Relaxed crystal structures

Hf3Ti2Si3 (P63/mcm), relaxed in r2SCAN:
{"group": "P6_3/mcm", "cell": {"a": 7.712, "c": 5.262}, "sites": [["Ti", "4d", "1/3", "2/3", 0], ["Hf", "6g", 0.2511, 0, 0.25], ["Si", "6g", 0.6027, 0, 0.25]]}

Hf3V2Si3 (P63/mcm), relaxed in r2SCAN:
{"group": "P6_3/mcm", "cell": {"a": 7.593, "c": 5.104}, "sites": [["V", "4d", "1/3", "2/3", 0], ["Hf", "6g", 0.2502, 0, 0.25], ["Si", "6g", 0.5988, 0, 0.25]]}

Sc3Hf2Si3 (Cmcm), relaxed in r2SCAN:
{"group": "Cmcm", "cell": {"a": 13.572, "b": 7.894, "c": 5.615}, "sites": [["Sc", "8e", 0.3331, 0, 0], ["Sc", "4c", 0, 0.2472, 0.25], ["Hf", "8g", 0.1238, 0.8771, 0.25], ["Si", "4c", 0, 0.6129, 0.25], ["Si", "8g", 0.3047, 0.6952, 0.25]]}

Hf2Ti3Si3 (P63/mcm), relaxed in r2SCAN:
{"group": "P6_3/mcm", "cell": {"a": 7.61, "c": 5.426}, "sites": [["Hf", "4d", "1/3", "2/3", 0], ["Ti", "6g", 0.2565, 0, 0.25], ["Si", "6g", 0.6191, 0, 0.25]]}

Hf3Mn2Si3 (P63/mcm), relaxed in r2SCAN:
{"group": "P6_3/mcm", "cell": {"a": 7.567, "c": 5.182}, "sites": [["Mn", "4d", "1/3", "2/3", 0], ["Hf", "6g", 0.2495, 0, 0.25], ["Si", "6g", 0.598, 0, 0.25]]}
